Relaxed structures from a DFT study of Ca substituting for Al at the (10-14) twin boundary in corundum Al2O3

They can include metastable forms and reference structures, such as a clean host or a free molecule. Learned potentials proposed many of the starting structures, and made any amorphous part.

A periodic cell (Al95CaO144, charge -1), relaxed in r2SCAN:
240
Lattice="4.7595 6.9977 0 -4.7595 6.9977 0 0 -3.3364 30.8349" pbc="T T T"
Al -1.193 1.987 0.226
Al -1.196 5.491 0.231
Al 3.561 5.486 0.235
Al -1.192 8.99 0.235
O -0.524 3.839 0.61
O -1.863 7.337 0.613
O 2.897 7.332 0.61
O -0.533 10.83 0.61
O 0.301 6.381 1.071
O -2.694 9.877 1.069
O 2.073 9.878 1.062
O 0.301 13.379 1.067
O -0.47 1.859 2.019
O -1.916 5.361 2.026
O 2.841 5.357 2.029
O -0.469 8.856 2.026
Al -1.184 3.69 2.303
Al -1.202 7.188 2.313
Al 3.555 7.19 2.309
Al -1.182 10.685 2.321
Al 1.184 2.318 2.701
Al -3.57 5.822 2.696
Al 1.187 5.819 2.706
Al 1.183 9.322 2.697
O 0.495 11.125 2.944
O 0.473 4.126 2.977
O -2.864 7.622 2.978
O 1.889 7.628 2.966
O -2.125 3.128 3.734
O -0.265 6.61 3.746
O 4.502 6.613 3.737
O -2.132 10.098 3.742
O 0.438 2.127 4.51
O -2.834 5.639 4.541
O 1.908 5.64 4.516
O 0.454 9.143 4.527
Al 1.19 3.936 4.806
Al -3.569 7.454 4.811
Al 1.192 7.468 4.81
Al 1.178 10.953 4.796
Al -1.186 2.588 5.261
Al -1.189 6.063 5.285
Al 3.551 6.068 5.26
Al -1.189 9.601 5.34
O 2.854 7.939 5.45
O -0.468 11.39 5.404
O -0.462 4.373 5.523
O -1.92 7.867 5.528
O 0.268 -0.128 6.321
O 2.031 3.288 6.277
O -2.627 3.391 6.307
O 0.253 6.872 6.298
O 2.702 6.137 6.968
O -0.463 2.382 7.108
O -1.872 5.895 7.114
O -0.383 9.299 7.075
Al 3.545 7.723 7.348
Al -1.178 4.188 7.385
Al -1.17 7.699 7.351
Ca -1.199 11.361 7.583
Al 1.188 2.783 7.839
Al -3.516 6.336 7.831
Al 1.151 6.343 7.825
Al 1.21 9.826 7.822
O 0.485 4.614 8.106
O -2.834 8.095 8.111
O 1.919 8.167 8.143
O 0.772 11.64 8.155
O -0.274 0.079 8.873
O -2.029 3.593 8.931
O -0.259 7.127 8.901
O 2.487 3.444 9.105
O 0.395 2.566 9.713
O 1.935 6.101 9.657
O -2.809 6.164 9.741
O 0.46 9.644 9.694
Al 1.207 0.937 9.942
Al -3.514 4.456 9.923
Al 1.198 7.96 9.911
Al 1.176 4.404 9.956
Al -1.19 3.021 10.426
Al 3.57 6.547 10.399
Al -1.166 6.557 10.424
Al -1.186 10.023 10.457
O -0.456 11.855 10.646
O -0.443 4.866 10.7
O -1.911 8.344 10.726
O 2.826 8.342 10.695
O 0.257 0.385 11.472
O -2.631 3.891 11.477
O 2.116 3.908 11.533
O 0.275 7.388 11.463
O 2.863 6.369 12.239
O -0.486 2.868 12.254
O -1.886 6.367 12.264
O -0.478 9.87 12.251
Al -1.193 1.171 12.525
Al -1.183 4.678 12.527
Al 3.56 4.68 12.531
Al -1.194 8.171 12.537
Al 1.175 3.311 12.933
Al -3.559 6.809 12.91
Al 1.2 6.809 12.909
Al 1.185 10.315 12.914
O 1.911 1.639 13.203
O -4.298 5.14 13.185
O 0.459 5.145 13.21
O 1.913 8.64 13.192
O -0.308 0.614 14.149
O -2.079 4.115 14.149
O 2.682 4.117 14.17
O -0.305 7.619 14.15
O 0.515 3.16 14.618
O -2.906 6.659 14.611
O 1.86 6.665 14.607
O 0.519 10.163 14.609
Al 1.186 1.508 15.002
Al -3.573 5.009 14.997
Al 1.19 5.017 15.008
Al 1.19 8.511 14.993
Al -1.027 3.321 15.586
Al -1.361 6.819 15.585
Al 3.401 6.821 15.583
Al -1.025 10.32 15.586
O -1.951 1.621 15.839
O -0.436 5.12 15.842
O 4.329 5.121 15.842
O -1.952 8.615 15.843
O 0.25 2.373 16.739
O -2.636 5.875 16.737
O 2.121 5.873 16.733
O 0.25 9.374 16.735
O -0.463 0.005 17.378
O -1.925 3.504 17.378
O 2.835 3.504 17.378
O -0.46 7.003 17.379
Al -1.183 1.686 17.701
Al -1.203 5.186 17.701
Al 3.557 5.185 17.699
Al -1.183 8.683 17.699
Al 1.194 3.023 18.154
Al -3.58 6.523 18.153
Al 1.18 6.523 18.153
Al 1.193 10.022 18.152
O 1.935 1.218 18.425
O -4.32 4.717 18.424
O 0.439 4.716 18.424
O 1.934 8.216 18.423
O -0.275 2.219 19.233
O -2.111 5.718 19.232
O 2.648 5.718 19.23
O -0.275 9.217 19.231
O 0.45 -0.288 19.972
O -2.836 3.211 19.972
O 1.923 3.211 19.972
O 0.45 6.71 19.972
Al 1.185 1.397 20.241
Al -3.571 4.896 20.241
Al 1.188 4.896 20.241
Al 1.185 8.395 20.241
Al -1.192 2.78 20.722
Al -1.194 6.279 20.722
Al 3.565 6.278 20.722
Al -1.192 9.777 20.722
O -1.927 0.966 20.982
O -0.459 4.465 20.982
O 4.3 4.465 20.981
O -1.927 7.964 20.982
O 0.268 1.956 21.758
O -2.655 5.455 21.758
O 2.105 5.455 21.757
O 0.268 8.954 21.757
O -0.463 -0.546 22.531
O -1.924 2.953 22.531
O 2.836 2.953 22.531
O -0.463 6.452 22.531
Al -1.194 1.139 22.795
Al -1.193 4.639 22.795
Al 3.566 4.639 22.795
Al -1.194 8.138 22.795
Al 1.187 2.517 23.266
Al -3.573 6.016 23.266
Al 1.186 6.016 23.266
Al 1.187 9.515 23.266
O 1.917 0.704 23.523
O -4.303 4.203 23.523
O 0.456 4.203 23.523
O 1.917 7.702 23.523
O -0.275 1.701 24.298
O -2.112 5.2 24.298
O 2.648 5.2 24.298
O -0.275 8.699 24.298
O 0.452 -0.808 25.072
O -2.838 2.691 25.072
O 1.921 2.691 25.072
O 0.452 6.19 25.072
Al 1.186 0.877 25.338
Al -3.573 4.376 25.338
Al 1.187 4.376 25.339
Al 1.186 7.875 25.339
Al -1.191 2.259 25.82
Al -1.195 5.758 25.82
Al 3.564 5.758 25.82
Al -1.191 9.257 25.82
O -1.929 0.446 26.081
O -0.458 3.945 26.082
O 4.302 3.945 26.081
O -1.929 7.444 26.082
O 0.269 1.439 26.823
O -2.656 4.938 26.823
O 2.103 4.938 26.824
O 0.269 8.437 26.824
O -0.446 -1.06 27.629
O -1.941 2.439 27.63
O 2.819 2.439 27.631
O -0.446 5.938 27.63
Al -1.2 0.633 27.908
Al -1.187 4.131 27.909
Al 3.572 4.132 27.909
Al -1.2 7.63 27.909
Al 1.177 1.971 28.361
Al -3.565 5.47 28.36
Al 1.195 5.471 28.361
Al 1.178 8.969 28.361
O 1.919 0.154 28.676
O -4.307 3.653 28.676
O 0.454 3.653 28.677
O 1.919 7.152 28.676
O -0.255 1.28 29.317
O -2.134 4.778 29.318
O 2.627 4.781 29.319
O -0.254 8.278 29.319
O 0.425 -1.458 30.212
O -2.813 2.041 30.215
O 1.944 2.039 30.216
O 0.424 5.538 30.215
Al 1.019 0.338 30.477
Al -3.407 3.839 30.476
Al 1.351 3.837 30.478
Al 1.016 7.337 30.478

A periodic cell (Al95CaO144, charge -1), relaxed in r2SCAN:
240
Lattice="4.7595 6.9977 0 -4.7595 6.9977 0 0 -3.3364 30.8349" pbc="T T T"
Al -1.188 1.99 0.226
Al -1.192 5.485 0.229
Al 3.571 5.491 0.221
Al -1.192 8.98 0.216
O -0.521 3.833 0.614
O -1.863 7.331 0.617
O 2.903 7.338 0.612
O -0.517 10.837 0.606
O 0.302 6.378 1.073
O -2.685 9.88 1.053
O 2.077 9.881 1.074
O 0.305 13.383 1.074
O -0.464 1.859 2.038
O -1.916 5.357 2.031
O 2.846 5.36 2.02
O -0.462 8.852 2.013
Al -1.188 3.682 2.309
Al -1.203 7.188 2.314
Al 3.556 7.187 2.313
Al -1.178 10.685 2.29
Al 1.197 2.319 2.692
Al -3.569 5.828 2.698
Al 1.192 5.826 2.686
Al 1.18 9.319 2.696
O 0.476 4.127 2.972
O -2.865 7.627 2.984
O 1.883 7.629 2.959
O 0.483 11.129 2.97
O -2.131 3.108 3.746
O -2.119 10.089 3.69
O -0.277 6.608 3.76
O 4.5 6.614 3.751
O -2.829 5.654 4.528
O 1.908 5.653 4.497
O 0.441 9.131 4.523
O 0.453 2.141 4.577
Al 1.183 3.974 4.766
Al -3.573 7.45 4.824
Al 1.163 7.44 4.799
Al 1.188 10.976 4.798
Al -1.248 2.543 5.3
Al -1.2 6.036 5.312
Al 3.55 6.062 5.281
Al -1.179 9.592 5.267
O -0.463 4.352 5.529
O 2.806 7.833 5.482
O -0.397 11.431 5.51
O -1.938 7.896 5.566
O 2.27 3.555 6.118
O -2.734 3.406 6.292
O 0.256 6.87 6.322
O 0.272 -0.078 6.35
O -0.775 2.356 7.068
O -1.921 5.83 7.08
O 2.832 5.901 7.112
O -0.488 9.383 7.117
Al -1.213 4.171 7.401
Al -1.153 7.653 7.399
Al 3.513 7.661 7.391
Al -1.191 11.214 7.384
Ca 1.196 2.636 7.64
Al 1.176 9.809 7.838
Al -3.548 6.274 7.875
Al 1.167 6.297 7.872
O 0.38 4.698 8.148
O 1.869 8.102 8.109
O 0.46 11.614 8.115
O -2.704 7.86 8.255
O -0.271 0.129 8.902
O -2.135 3.608 8.916
O 2.725 3.711 8.946
O -0.256 7.125 8.925
O 1.917 6.129 9.695
O 0.46 9.624 9.7
O 0.465 2.607 9.819
O -2.856 6.057 9.773
Al 1.186 4.396 9.883
Al 1.186 7.933 9.938
Al 1.206 0.931 9.963
Al -3.576 4.411 9.962
Al -1.181 3.043 10.427
Al -1.195 6.529 10.413
Al 3.566 6.543 10.411
Al -1.193 10.06 10.417
O -0.456 4.854 10.697
O -1.911 8.357 10.708
O 2.831 8.357 10.682
O -0.44 11.87 10.713
O 0.255 0.386 11.486
O -2.637 3.871 11.489
O 2.129 3.899 11.481
O 0.263 7.386 11.477
O 2.861 6.375 12.245
O -0.476 9.871 12.246
O -0.497 2.872 12.279
O -1.892 6.368 12.257
Al -1.192 1.177 12.527
Al -1.185 4.675 12.525
Al 3.573 4.681 12.522
Al -1.19 8.178 12.517
Al 1.179 3.312 12.902
Al -3.558 6.807 12.914
Al 1.199 6.809 12.91
Al 1.181 10.307 12.92
O 1.915 1.642 13.194
O -4.292 5.14 13.204
O 0.467 5.14 13.197
O 1.914 8.636 13.197
O -0.304 0.618 14.156
O -2.075 4.119 14.161
O 2.691 4.12 14.154
O -0.303 7.616 14.152
O 0.53 3.167 14.613
O -2.9 6.665 14.613
O 1.86 6.66 14.61
O 0.522 10.158 14.614
Al 1.196 1.513 14.988
Al -3.569 5.012 14.997
Al 1.19 5.007 14.988
Al 1.194 8.506 14.991
Al -1.019 3.324 15.58
Al -1.353 6.823 15.58
Al 3.404 6.822 15.582
Al -1.022 10.322 15.581
O -1.949 1.622 15.843
O -0.427 5.122 15.843
O 4.332 5.121 15.846
O -1.947 8.621 15.842
O 0.252 2.383 16.739
O -2.63 5.88 16.738
O 2.131 5.883 16.74
O 0.252 9.38 16.741
O -0.455 0.01 17.382
O -1.921 3.508 17.382
O 2.837 3.509 17.382
O -0.456 7.007 17.381
Al -1.18 1.691 17.697
Al -1.197 5.19 17.697
Al 3.562 5.19 17.698
Al -1.18 8.689 17.697
Al 1.197 3.03 18.149
Al -3.575 6.529 18.149
Al 1.185 6.529 18.149
Al 1.198 10.028 18.15
O 1.938 1.223 18.427
O -4.316 4.722 18.429
O 0.444 4.722 18.428
O 1.938 8.221 18.428
O -0.271 2.223 19.234
O -2.106 5.722 19.234
O 2.653 5.722 19.235
O -0.272 9.221 19.235
O 0.455 -0.283 19.976
O -2.833 3.216 19.976
O 1.927 3.216 19.976
O 0.455 6.715 19.976
Al 1.189 1.404 20.238
Al -3.567 4.902 20.238
Al 1.193 4.902 20.238
Al 1.189 8.401 20.238
Al -1.188 2.786 20.719
Al -1.189 6.284 20.719
Al 3.57 6.285 20.72
Al -1.189 9.783 20.72
O -1.923 0.971 20.986
O -0.454 4.47 20.986
O 4.305 4.47 20.986
O -1.924 7.969 20.986
O 0.273 1.961 21.76
O -2.65 5.46 21.76
O 2.109 5.46 21.76
O 0.273 8.959 21.76
O -0.459 -0.541 22.535
O -1.919 2.958 22.535
O 2.84 2.958 22.535
O -0.459 6.457 22.535
Al -1.189 1.146 22.792
Al -1.189 4.644 22.792
Al 3.571 4.644 22.792
Al -1.189 8.143 22.792
Al 1.191 2.523 23.263
Al -3.569 6.022 23.263
Al 1.191 6.022 23.263
Al 1.191 9.521 23.263
O 1.921 0.71 23.527
O -4.299 4.209 23.527
O 0.46 4.208 23.527
O 1.921 7.707 23.527
O -0.271 1.706 24.301
O -2.107 5.205 24.301
O 2.653 5.205 24.3
O -0.271 8.704 24.3
O 0.457 -0.803 25.076
O -2.834 2.696 25.076
O 1.925 2.696 25.076
O 0.457 6.195 25.076
Al 1.19 0.883 25.336
Al -3.568 4.382 25.336
Al 1.191 4.382 25.336
Al 1.19 7.88 25.335
Al -1.187 2.265 25.817
Al -1.19 5.764 25.817
Al 3.569 5.764 25.817
Al -1.187 9.263 25.817
O -1.925 0.452 26.086
O -0.453 3.95 26.086
O 4.307 3.95 26.086
O -1.926 7.449 26.086
O 0.273 1.443 26.827
O -2.651 4.942 26.828
O 2.108 4.943 26.826
O 0.273 8.441 26.825
O -0.441 -1.054 27.634
O -1.937 2.445 27.635
O 2.822 2.445 27.633
O -0.442 5.944 27.634
Al -1.195 0.639 27.906
Al -1.182 4.138 27.905
Al 3.577 4.137 27.905
Al -1.196 7.637 27.904
Al 1.181 1.977 28.359
Al -3.56 5.475 28.359
Al 1.2 5.475 28.357
Al 1.181 8.974 28.357
O 1.922 0.159 28.68
O -4.299 3.658 28.68
O 0.458 3.658 28.679
O 1.922 7.156 28.68
O -0.253 1.287 29.323
O -2.124 4.787 29.325
O 2.633 4.785 29.32
O -0.253 8.288 29.319
O 0.428 -1.459 30.216
O -2.811 2.041 30.219
O 1.949 2.046 30.215
O 0.433 5.541 30.215
Al 1.023 0.341 30.471
Al -3.404 3.839 30.475
Al 1.359 3.842 30.473
Al 1.025 7.339 30.472

A periodic cell (Al95CaO144, charge -1), relaxed in r2SCAN:
240
Lattice="4.7595 6.9977 0 -4.7595 6.9977 0 0 -3.3364 30.8349" pbc="T T T"
O 0.395 1.48 0.004
O -2.851 4.983 0
O 1.908 4.982 0
O 0.395 8.477 0.004
Al 0.967 3.281 0.263
Al -3.461 6.775 0.255
Al 1.299 6.775 0.256
Al 0.967 10.279 0.263
Al -1.25 8.577 0.819
Al 3.51 8.576 0.819
Al -1.248 5.086 0.851
Al 3.512 5.086 0.851
O -0.597 3.425 1.218
O -1.933 6.936 1.237
O 2.827 6.936 1.237
O -0.597 10.422 1.219
O 0.234 5.969 1.676
O -2.755 9.484 1.698
O 2.005 9.484 1.697
O 0.235 12.967 1.676
O -0.548 1.45 2.636
O -1.998 4.952 2.641
O 2.761 4.952 2.641
O -0.548 8.448 2.637
Al -1.282 3.27 2.909
Al -1.297 6.788 2.928
Al 3.463 6.788 2.929
Al -1.282 10.268 2.909
Al 1.096 1.916 3.307
Al -3.659 5.41 3.305
Al 1.101 5.409 3.305
Al 1.096 8.913 3.308
O 0.382 3.72 3.584
O -2.963 7.218 3.588
O 1.796 7.217 3.588
O 0.383 10.717 3.584
O -2.225 9.694 4.348
O 2.535 9.694 4.346
O -0.362 6.201 4.352
O 4.398 6.2 4.352
O 0.344 1.731 5.136
O -2.949 5.228 5.134
O 1.81 5.226 5.134
O 0.345 8.728 5.137
Al 1.067 3.546 5.409
Al -3.687 7.044 5.411
Al 1.073 7.043 5.412
Al 1.067 10.544 5.409
Al -1.306 2.153 5.885
Al -1.309 5.658 5.887
Al 3.452 5.651 5.889
Al -1.304 9.157 5.889
O -0.591 3.968 6.105
O -2.034 7.469 6.11
O 2.727 7.463 6.106
O -0.59 10.962 6.105
O 0.14 -0.525 6.893
O 1.984 2.975 6.896
O 0.137 6.471 6.894
O 1.986 9.972 6.891
O -0.597 1.981 7.667
O -2.053 5.487 7.674
O 2.708 5.48 7.671
O -0.598 8.981 7.675
Al -1.333 3.799 7.947
Al -1.33 7.301 7.962
Al 3.428 7.297 7.962
Al -1.334 10.793 7.973
Al 1.052 2.417 8.423
Al -3.71 5.917 8.423
Al 1.051 5.913 8.421
Al 1.048 9.419 8.426
O 0.312 4.227 8.641
O -2.986 7.722 8.649
O 1.767 7.726 8.63
O 0.327 11.226 8.63
O -0.41 -0.274 9.443
O 2.491 3.227 9.446
O -2.271 3.25 9.426
O -0.415 6.737 9.448
O 0.288 2.234 10.182
O -2.989 5.742 10.225
O 1.751 5.731 10.185
O 0.309 9.243 10.219
Al 1.036 0.562 10.498
Al 1.025 4.047 10.491
Al 1.036 7.559 10.497
Al 1.011 11.065 10.497
Al -1.366 2.677 10.924
Al 3.402 6.125 10.963
Al -1.347 6.175 10.964
Al -1.351 9.731 11.044
O 2.676 8.014 11.127
O -0.612 11.479 11.149
O -0.628 4.491 11.193
O -2.068 7.97 11.206
O 0.135 0.023 12.009
O 1.868 3.4 11.972
O -2.795 3.523 11.999
O 0.108 6.982 12.017
O 2.559 6.142 12.611
O -0.733 2.467 12.67
O -2.016 6.025 12.829
O -0.574 9.408 12.754
Al -1.389 0.761 13.019
Al -1.301 7.789 13.033
Al -1.354 4.312 13.088
Al 0.846 2.833 13.364
Al 0.998 9.939 13.432
Al 1.012 6.357 13.492
Ca 3.282 4.388 13.579
Al -3.715 6.508 13.553
O 0.365 4.646 13.72
O 1.887 1.34 13.78
O -4.131 4.747 13.787
O 1.797 8.299 13.797
O -0.52 -0.027 14.479
O -2.12 3.788 14.84
O -0.306 7.144 14.756
O 0.103 2.426 14.959
O 1.916 6.126 15.121
O 0.351 9.757 15.168
O -2.991 6.432 15.271
O 2.306 3.373 15.492
Al -3.562 4.712 15.532
Al 1.166 8.182 15.541
Al 1.457 1.562 15.671
Al 1.292 4.739 15.994
Al -1.066 2.938 16.126
Al 3.475 6.504 16.061
Al -1.396 6.433 16.167
O -1.944 1.209 16.423
O 4.345 4.782 16.415
Al -0.946 9.935 16.407
O -0.385 4.692 16.491
O -1.789 8.186 16.593
O 0.407 2.092 17.31
O -2.544 5.501 17.361
O 2.174 5.568 17.396
O 0.367 9.027 17.396
O -0.37 -0.34 17.998
O -1.832 3.105 18.004
O 2.967 3.157 18.121
O -0.357 6.599 18.06
Al -1.088 1.33 18.29
Al -1.113 4.804 18.322
Al 3.642 4.881 18.338
Al -1.069 8.262 18.374
Al 1.298 2.662 18.805
Al -3.488 6.167 18.759
Al 1.257 6.186 18.839
Al 1.298 9.662 18.8
O -4.235 4.367 19.046
O 0.53 4.345 19.077
O -2.74 7.849 19.081
O 2.029 7.86 19.079
O -0.193 1.853 19.845
O -2.034 5.345 19.864
O 2.723 5.369 19.875
O -0.185 8.837 19.891
O 0.519 -0.655 20.611
O 1.99 2.84 20.634
O -2.763 2.855 20.614
O 0.528 6.345 20.636
Al 1.254 1.025 20.872
Al -3.507 4.543 20.864
Al 1.255 4.524 20.881
Al 1.257 8.038 20.887
Al -1.118 2.411 21.341
Al -1.127 5.907 21.354
Al 3.637 5.915 21.358
Al -1.123 9.41 21.36
O -1.861 0.602 21.624
O -0.396 4.095 21.622
O 4.364 4.099 21.616
O -1.863 7.591 21.625
O 0.324 1.587 22.388
O -2.6 5.085 22.394
O 2.163 5.083 22.399
O 0.326 8.587 22.402
O -0.414 -0.915 23.17
O -1.873 2.581 23.17
O 2.889 2.58 23.174
O -0.415 6.078 23.173
Al -1.151 0.772 23.423
Al -1.15 4.266 23.424
Al 3.611 4.269 23.426
Al -1.149 7.763 23.426
Al 1.235 2.144 23.893
Al -3.527 5.643 23.893
Al 1.232 5.642 23.896
Al 1.236 9.145 23.898
O 1.956 0.331 24.159
O -4.263 3.83 24.16
O 0.497 3.827 24.159
O 1.957 7.329 24.16
O -0.241 1.325 24.932
O -2.079 4.825 24.932
O 2.682 4.825 24.933
O -0.242 8.321 24.935
O 0.479 -1.185 25.709
O -2.812 2.316 25.708
O 1.947 2.314 25.707
O 0.48 5.811 25.709
Al 1.206 0.502 25.964
Al -3.553 3.999 25.965
Al 1.207 3.997 25.965
Al 1.205 7.499 25.965
Al -1.168 1.881 26.445
Al -1.171 5.38 26.445
Al 3.589 5.381 26.446
Al -1.169 8.878 26.446
O -1.914 0.066 26.715
O -0.44 3.566 26.715
O 4.319 3.566 26.715
O -1.914 7.063 26.715
O 0.278 1.059 27.451
O -2.644 4.554 27.458
O 2.115 4.554 27.458
O 0.278 8.056 27.453
O -0.444 -1.442 28.26
O -1.94 2.058 28.264
O 2.82 2.058 28.264
O -0.444 5.556 28.26
Al -1.208 0.249 28.528
Al -1.191 3.751 28.531
Al 3.568 3.751 28.531
Al -1.208 7.247 28.528
Al 1.174 1.581 28.985
Al -3.566 5.088 28.98
Al 1.194 5.088 28.98
Al 1.174 8.579 28.986
O 1.908 -0.233 29.303
O -4.31 3.266 29.303
O 0.45 3.266 29.303
O 1.908 6.765 29.303
O -0.271 0.893 29.941
O -0.272 7.89 29.942
O -2.136 4.407 29.953
O 2.623 4.406 29.953

A periodic cell (Al95CaO144, charge -1), relaxed in r2SCAN:
240
Lattice="4.7595 6.9977 0 -4.7595 6.9977 0 0 -3.3364 30.8349" pbc="T T T"
Al -1.22 2.012 0.096
Al -1.206 5.511 0.099
Al 3.553 5.511 0.098
Al -1.22 9.009 0.096
O -0.546 3.862 0.509
O -1.887 7.363 0.512
O 2.873 7.363 0.512
O -0.545 10.859 0.51
O 2.054 2.913 0.981
O 0.273 6.41 0.978
O 2.054 9.911 0.981
O 0.274 13.407 0.978
O -0.493 1.879 1.926
O -1.942 5.379 1.926
O 2.817 5.379 1.926
O -0.493 8.877 1.926
Al -1.218 3.701 2.189
Al -1.222 7.202 2.192
Al 3.538 7.202 2.192
Al -1.218 10.699 2.189
Al 1.158 2.337 2.577
Al -3.596 5.836 2.577
Al 1.163 5.836 2.577
Al 1.158 9.335 2.577
O 0.449 4.144 2.876
O -2.89 7.643 2.877
O 1.87 7.643 2.876
O 0.449 11.142 2.876
O -2.153 3.124 3.638
O -0.289 6.624 3.639
O 4.47 6.624 3.639
O -2.153 10.122 3.638
O 0.425 2.152 4.427
O -2.87 5.65 4.427
O 1.89 5.65 4.427
O 0.425 9.149 4.427
Al 1.154 3.965 4.684
Al -3.601 7.464 4.684
Al 1.158 7.464 4.684
Al 1.154 10.963 4.684
Al -1.221 2.574 5.162
Al -1.225 6.073 5.162
Al 3.534 6.073 5.162
Al -1.221 9.572 5.162
O -0.5 4.387 5.402
O -1.948 7.886 5.402
O 2.812 7.886 5.403
O -0.501 11.385 5.402
O 0.231 -0.105 6.182
O -2.681 3.394 6.182
O 2.078 3.394 6.182
O 0.231 6.892 6.183
O -0.498 2.4 6.965
O -1.954 5.9 6.965
O 2.806 5.899 6.966
O -0.499 9.398 6.965
Al -1.228 4.214 7.235
Al -1.226 7.712 7.236
Al 3.533 7.712 7.236
Al -1.228 11.211 7.235
Al 1.154 2.833 7.699
Al -3.608 6.332 7.699
Al 1.152 6.332 7.7
Al 1.155 9.829 7.699
O 0.426 4.643 7.938
O -2.882 8.141 7.936
O 1.879 8.14 7.937
O 0.426 11.64 7.936
O -0.305 0.149 8.73
O -2.152 3.646 8.725
O 2.605 3.646 8.727
O -0.304 7.145 8.729
O 0.424 2.656 9.502
O -2.884 6.154 9.502
O 1.875 6.154 9.504
O 0.424 9.652 9.498
Al 1.151 0.973 9.772
Al -3.617 4.473 9.768
Al 1.145 4.473 9.775
Al 1.152 7.969 9.776
Al -1.229 3.081 10.25
Al -1.232 10.078 10.246
Al -1.23 6.58 10.252
Al 3.526 6.583 10.255
O -0.501 4.891 10.477
O -1.961 8.387 10.47
O 2.799 8.391 10.475
O -0.506 11.891 10.468
O 0.217 0.419 11.274
O -2.682 3.91 11.263
O 2.076 3.916 11.276
O 0.221 7.416 11.28
O -0.518 2.901 12.034
O -1.941 6.395 12.033
O 2.813 6.405 12.043
O -0.526 9.895 12.012
Al -1.226 1.208 12.374
Al -1.231 4.705 12.369
Al 3.511 4.711 12.366
Al -1.221 8.207 12.364
Al 1.149 3.352 12.75
Al -3.601 6.85 12.736
Al 1.146 10.302 12.707
Al 1.145 6.867 12.779
O -4.343 5.174 12.948
O 1.871 1.652 12.965
O 0.426 5.166 12.992
O 1.883 8.659 12.992
O -0.32 0.63 13.944
O -2.157 4.11 13.908
O 2.625 4.161 13.938
O -0.318 7.626 13.919
O 0.474 3.148 14.411
O -2.925 6.631 14.425
O 1.833 6.695 14.445
O 0.41 10.183 14.351
Al -3.665 4.987 14.703
Al 1.184 1.53 14.801
Al 1.166 5.044 14.839
Al 1.131 8.596 14.926
Al -1.043 3.335 15.436
Al -1.366 6.845 15.405
Al 3.373 6.867 15.444
O -1.957 8.673 15.531
Al -1.055 10.323 15.5
O -0.498 5.087 15.574
O -1.953 1.676 15.652
O 4.336 5.166 15.65
O 0.373 9.511 16.514
O 0.213 2.464 16.597
O 2.163 5.939 16.571
O -2.562 6.114 16.674
O -0.213 6.867 17.01
O -0.5 0.067 17.228
O -1.936 3.604 17.23
O 2.772 3.626 17.162
Al 3.554 5.236 17.546
Al -1.171 5.267 17.545
Al -1.181 1.769 17.601
Ca -1.204 8.525 17.752
Al 1.179 3.096 18.01
Al -3.635 6.602 18.032
Al 1.25 6.578 17.997
Al 1.198 10.123 18.02
O -4.314 4.825 18.289
O 0.449 4.775 18.32
O 1.938 8.308 18.309
O 1.604 1.292 18.391
O 2.65 5.794 19.108
O -2.087 5.852 19.115
O -0.362 2.349 19.155
O -0.119 9.46 19.277
O 0.437 6.827 19.832
O 0.413 -0.238 19.925
O 1.932 3.296 19.865
O -2.779 3.361 19.896
Al 1.122 1.481 20.134
Al -3.576 4.997 20.14
Al 1.182 4.975 20.105
Al 1.2 8.522 20.149
Al -1.199 2.907 20.632
Al -1.187 6.377 20.61
Al 3.541 6.358 20.622
Al -1.189 9.891 20.64
O -1.941 1.053 20.911
O -0.445 4.577 20.907
O 4.293 4.569 20.925
O -1.927 8.067 20.868
O 0.257 2.05 21.675
O 2.091 5.547 21.654
O -2.651 5.553 21.673
O 0.274 9.033 21.715
O -0.465 6.547 22.45
O -0.478 -0.455 22.473
O -1.922 3.049 22.464
O 2.83 3.045 22.457
Al -1.202 1.231 22.692
Al -1.196 4.741 22.694
Al 3.566 4.735 22.698
Al -1.189 8.234 22.691
Al 1.182 2.607 23.163
Al -3.58 6.109 23.16
Al 1.182 6.107 23.156
Al 1.188 9.605 23.178
O 1.914 0.794 23.438
O 0.451 4.292 23.444
O -4.307 4.292 23.453
O 1.916 7.786 23.457
O -0.28 1.784 24.217
O -2.117 5.287 24.217
O 2.639 5.281 24.214
O -0.284 8.779 24.228
O 0.448 -0.725 25.001
O -2.848 2.774 25.002
O 1.911 2.772 24.998
O 0.445 6.269 24.998
Al 1.176 0.962 25.235
Al -3.579 4.464 25.238
Al 1.178 4.461 25.234
Al 1.173 7.956 25.239
Al -1.2 2.339 25.718
Al -1.202 5.84 25.719
Al 3.557 5.84 25.717
Al -1.202 9.338 25.721
O -1.942 0.523 26.008
O -0.464 4.022 26.006
O 4.295 4.023 26.007
O -1.943 7.521 26.007
O 0.255 1.51 26.742
O -2.662 5.009 26.743
O 2.096 5.009 26.741
O 0.255 8.506 26.746
O -0.457 -0.987 27.556
O -1.953 2.512 27.557
O 2.806 2.513 27.556
O -0.457 6.011 27.555
Al -1.216 0.707 27.803
Al -1.197 4.206 27.803
Al 3.563 4.207 27.803
Al -1.215 7.705 27.804
Al 1.161 2.035 28.258
Al -3.573 5.535 28.258
Al 1.187 5.535 28.257
Al 1.162 9.033 28.26
O 1.898 0.217 28.594
O -4.311 3.716 28.594
O 0.449 3.716 28.593
O 1.897 7.214 28.595
O -0.282 1.356 29.239
O -2.132 4.857 29.24
O 2.627 4.856 29.239
O -0.283 8.354 29.24
O 0.418 -1.415 30.129
O -2.84 2.084 30.128
O 1.92 2.084 30.128
O 0.418 5.582 30.129
Al 1 0.385 30.367
Al -3.426 3.883 30.367
Al 1.333 3.883 30.366
Al 1 7.381 30.368
